Relaxed surfaces of Mg2CdHg3Cu2Ga2Te10 (C2)

Miller indices refer to the conventional cell with roughly a = 6.3 Å, b = 32.0 Å, c = 6.3 Å, beta = 90.0°. A slab's termination, or an adsorbate's site, needn't be the most stable one. Unless it was free, the lattice is the bulk crystal's, which may come from another functional.

A (010) slab (1 Cd, 2 Cu, 2 Ga, 3 Hg, 2 Mg and 10 Te atoms), relaxed in r2SCAN with the first 10 atoms held:
20
Lattice="6.3002 0 0 -0.0043 6.2985 0 0 0 30.3162" pbc="T T F"
Te 1.597 1.525 12.375
Te 4.699 4.773 12.375
Cu 3.15 0 13.824
Ga -0.002 3.149 13.757
Te 4.717 1.574 15.221
Te 1.579 4.725 15.221
Mg 0 0 16.885
Mg 3.148 3.149 16.897
Te 1.568 1.575 18.564
Te 4.728 4.723 18.564
Hg -0.002 3.149 8.653
Te 4.443 1.297 8.838
Te 1.853 5.001 8.838
Cd 0 0 10.594
Hg 3.148 3.149 10.636
Ga 3.15 0 20.008
Cu -0.002 3.149 20.073
Te 4.451 1.818 21.51
Te 1.845 4.481 21.51
Hg 0 0 21.86

A (10-1) slab (5 Cd, 10 Cu, 10 Ga, 15 Hg, 10 Mg and 50 Te atoms), relaxed in r2SCAN:
100
Lattice="8.9056 0 0 0 31.9746 0 0 0 23.3943" pbc="T T F"
Te 6.669 9.805 6.892
Te 2.221 16.105 6.912
Te 2.18 3.574 7.04
Te 6.684 15.971 6.956
Te 2.263 28.434 6.968
Te 6.669 28.428 6.963
Te 2.24 22.285 7.058
Te 6.668 22.289 7.064
Te 6.683 3.485 7.281
Te 2.22 9.677 7.314
Hg 4.292 2.086 7.812
Hg 0.073 14.62 7.778
Hg 4.382 14.641 7.784
Ga 0.015 27.405 7.779
Cu 4.465 27.413 7.795
Cd 0.093 2.049 7.883
Mg 4.612 8.421 7.856
Mg 8.73 8.429 7.855
Ga 4.453 21.192 7.87
Cu 0.001 21.307 7.857
Cu 6.677 10.804 9.271
Hg 6.738 17.504 9.281
Cd 2.216 17.565 9.325
Hg 2.306 30.014 9.308
Hg 6.67 29.996 9.305
Cu 2.197 4.684 9.366
Mg 2.217 23.821 9.378
Mg 6.694 23.824 9.384
Te 0.03 31.755 9.448
Te 4.483 31.821 9.417
Ga 6.666 4.791 9.545
Te 0.02 6.222 9.491
Te 4.401 6.209 9.487
Ga 2.225 11.113 9.511
Te 4.543 12.433 9.451
Te 8.811 12.434 9.465
Te 0.007 19.338 9.46
Te 4.455 25.51 9.498
Te 4.477 19.28 9.612
Te 0.005 25.528 9.571
Te 2.231 3.331 11.602
Te 6.677 9.624 11.627
Hg 0.001 1.53 11.697
Cd 4.454 1.542 11.697
Mg 0.001 7.916 11.697
Mg 4.454 7.902 11.697
Hg 0.001 14.216 11.697
Hg 4.454 14.181 11.697
Te 2.241 15.947 11.681
Te 6.667 15.947 11.714
Ga 0.001 20.722 11.697
Cu 4.454 20.833 11.697
Te 2.218 22.229 11.694
Te 6.69 22.229 11.7
Cu 0.001 27.041 11.697
Ga 4.454 26.963 11.697
Te 2.21 28.43 11.696
Te 6.698 28.43 11.698
Te 6.677 3.331 11.793
Te 2.231 9.624 11.767
Ga 2.242 4.791 13.849
Te 4.431 19.28 13.782
Te 8.903 25.528 13.823
Te 4.507 6.209 13.908
Te 8.888 6.222 13.904
Ga 6.683 11.113 13.883
Te 0.097 12.434 13.929
Te 4.365 12.433 13.944
Te 8.901 19.338 13.934
Te 4.453 25.51 13.896
Te 8.878 31.755 13.946
Cu 6.711 4.684 14.029
Mg 2.214 23.824 14.01
Mg 6.691 23.821 14.016
Te 4.425 31.821 13.977
Cu 2.231 10.804 14.123
Hg 2.17 17.504 14.113
Cd 6.692 17.565 14.069
Hg 2.238 29.996 14.09
Hg 6.602 30.014 14.087
Cd 8.815 2.049 15.511
Mg 0.178 8.429 15.539
Mg 4.296 8.421 15.538
Ga 4.455 21.192 15.524
Cu 0.002 21.307 15.538
Hg 4.616 2.086 15.582
Hg 4.526 14.641 15.61
Hg 8.835 14.62 15.617
Cu 4.443 27.413 15.599
Ga 8.893 27.405 15.615
Te 2.225 3.485 16.113
Te 6.688 9.677 16.08
Te 2.24 22.289 16.33
Te 6.668 22.285 16.337
Te 6.728 3.574 16.354
Te 2.224 15.971 16.438
Te 2.239 28.428 16.431
Te 6.646 28.434 16.426
Te 2.239 9.805 16.503
Te 6.687 16.105 16.482

A (010) slab (1 Cd, 2 Cu, 2 Ga, 3 Hg, 2 Mg and 10 Te atoms), relaxed in r2SCAN with the first 8 atoms held:
20
Lattice="6.3002 0 0 -0.0043 6.2985 0 0 0 28.6474" pbc="T T F"
Te 4.747 1.525 12.427
Te 1.549 4.773 12.427
Ga 3.148 3.149 13.808
Cu 0 0 13.875
Te 1.567 1.574 15.272
Te 4.729 4.725 15.272
Mg 3.15 0 16.936
Mg -0.002 3.149 16.948
Hg 0 0 5.386
Hg 3.148 3.149 8.704
Te 1.291 1.296 8.892
Te 5.004 5.002 8.892
Cd 3.15 0 10.649
Hg -0.002 3.149 10.691
Te 4.632 1.528 18.621
Te 1.663 4.771 18.621
Ga 0 0 20.081
Cu 3.148 3.149 20.106
Te 1.038 2.152 21.507
Te 5.257 4.147 21.507

A (101) slab (5 Cd, 10 Cu, 10 Ga, 15 Hg, 10 Mg and 50 Te atoms), relaxed in r2SCAN:
100
Lattice="8.9117 0 0 0 31.9746 0 0 0 23.3968" pbc="T T F"
Te 4.453 15.902 6.886
Te 0.009 22.159 6.882
Te 0.008 3.539 6.98
Te 4.424 3.543 6.979
Te 8.901 15.994 6.954
Te 0.009 9.686 7.069
Te 4.438 9.695 7.065
Te 4.493 28.397 7.061
Te 4.463 22.284 7.328
Te 8.88 28.505 7.286
Cu 2.216 4.553 7.809
Ga 6.674 4.568 7.792
Cd 2.272 17.329 7.781
Hg 6.615 17.365 7.768
Hg 2.355 29.868 7.817
Cu 6.68 10.673 7.858
Ga 2.222 10.784 7.877
Mg 2.065 23.53 7.865
Mg 6.862 23.526 7.864
Hg 6.536 29.974 7.882
Cd 0.058 1.93 9.302
Hg 4.413 1.978 9.327
Hg 4.484 14.434 9.281
Hg 8.872 14.458 9.285
Cu 0.006 21.174 9.266
Te 2.243 0.147 9.413
Mg 8.897 8.147 9.388
Mg 4.464 8.155 9.382
Cu 4.462 27.257 9.369
Te 6.688 0.229 9.474
Te 2.228 6.466 9.502
Te 6.686 12.64 9.458
Te 2.144 19.54 9.456
Te 6.78 19.534 9.48
Ga 4.461 20.855 9.527
Te 6.655 25.746 9.484
Te 2.257 25.758 9.479
Ga 8.907 27.189 9.543
Te 6.676 6.451 9.576
Te 2.217 12.695 9.619
Te 0.001 22.357 11.622
Te 4.458 28.622 11.593
Te 4.468 3.539 11.724
Te 8.899 3.539 11.673
Cu 6.683 4.929 11.698
Ga 2.227 5.009 11.698
Te 4.466 9.75 11.698
Te 8.901 9.75 11.699
Cu 2.227 11.142 11.698
Ga 6.683 11.26 11.698
Te 0.006 16.026 11.712
Te 4.449 16.026 11.685
Cd 6.683 17.748 11.698
Hg 2.227 17.78 11.698
Mg 2.227 24.074 11.698
Mg 6.683 24.062 11.698
Hg 2.227 30.407 11.698
Hg 6.683 30.412 11.698
Te 4.454 22.357 11.775
Te 8.909 28.622 11.803
Te 6.69 6.451 13.821
Te 2.237 12.695 13.778
Te 6.678 0.229 13.922
Te 2.227 6.466 13.895
Te 6.681 12.64 13.939
Te 2.31 19.54 13.941
Te 6.587 19.534 13.917
Ga 8.905 20.855 13.869
Te 6.711 25.746 13.913
Te 2.198 25.758 13.918
Ga 4.46 27.189 13.854
Te 2.211 0.147 13.983
Mg 4.469 8.147 14.009
Mg 8.902 8.155 14.015
Cu 8.905 27.257 14.028
Cd 4.397 1.93 14.095
Hg 0.041 1.978 14.07
Hg 8.883 14.434 14.116
Hg 4.495 14.458 14.112
Cu 4.449 21.174 14.131
Cu 6.686 10.673 15.539
Ga 2.233 10.784 15.52
Mg 2.389 23.53 15.531
Mg 6.505 23.526 15.533
Hg 6.83 29.974 15.515
Cu 2.238 4.553 15.588
Ga 6.692 4.568 15.605
Cd 2.183 17.329 15.616
Hg 6.751 17.365 15.629
Hg 2.1 29.868 15.58
Te 8.904 22.284 16.069
Te 4.486 28.505 16.111
Te 0.017 9.695 16.332
Te 4.446 9.686 16.328
Te 8.873 28.397 16.336
Te 0.03 3.543 16.418
Te 4.447 3.539 16.417
Te 4.465 15.994 16.443
Te 0.002 15.902 16.511
Te 4.446 22.159 16.515

A (150) slab (3 Cd, 6 Cu, 6 Ga, 9 Hg, 6 Mg and 30 Te atoms), relaxed in r2SCAN with the first 20 atoms held:
60
Lattice="6.2985 0 0 0.0108 22.4427 0 0 0 25.9557" pbc="T T F"
Te 1.632 18.837 11.678
Te 1.572 1.123 11.841
Te 1.579 10.036 11.798
Cu 3.158 16.721 11.761
Hg 3.16 21.226 11.777
Ga 3.154 7.882 11.898
Mg 3.156 12.33 11.857
Te 1.583 14.628 11.901
Hg 3.151 3.464 11.967
Te 1.529 5.777 12.067
Te 4.684 16.669 13.878
Hg 0.009 18.978 13.985
Te 4.728 7.815 14.052
Mg 0.004 10.111 14.093
Ga 0.006 14.562 14.056
Te 4.738 21.324 14.116
Cd 0 1.213 14.172
Cu 0.002 5.719 14.189
Te 4.729 12.408 14.154
Te 4.774 3.598 14.278
Te 1.688 0.818 6.945
Te 1.395 5.606 7.067
Te 1.604 14.411 7.27
Te 1.343 19.077 7.283
Te 1.353 10.187 7.363
Hg 2.725 3.223 7.778
Cu 2.72 21.155 7.883
Hg 2.713 7.787 8.022
Mg 2.716 16.867 8.028
Ga 2.694 12.217 8.079
Hg 0.248 0.935 9.293
Te 4.729 21.155 9.425
Ga 0.041 19.073 9.548
Cd 0.097 5.574 9.578
Cu 0.094 10.053 9.63
Te 4.78 12.173 9.601
Mg 6.301 14.538 9.582
Te 4.809 3.267 9.66
Te 4.807 16.847 9.738
Te 4.806 7.985 9.814
Te 1.662 14.484 16.131
Te 1.648 5.601 16.217
Cu 3.225 12.407 16.315
Te 1.672 19.199 16.283
Ga 3.18 3.376 16.411
Mg 3.141 7.91 16.369
Te 1.624 10.28 16.351
Hg 3.31 16.921 16.388
Te 1.566 1.292 16.525
Hg 3.441 21.545 16.674
Mg 5.856 5.581 17.926
Ga 5.833 10.236 17.869
Hg 5.881 14.651 17.932
Cu 5.859 1.285 18.079
Cd 5.915 19.191 18.162
Te 4.491 12.268 18.58
Te 4.486 3.37 18.671
Te 4.745 8.042 18.679
Te 4.562 16.835 18.91
Te 4.876 21.597 19.02
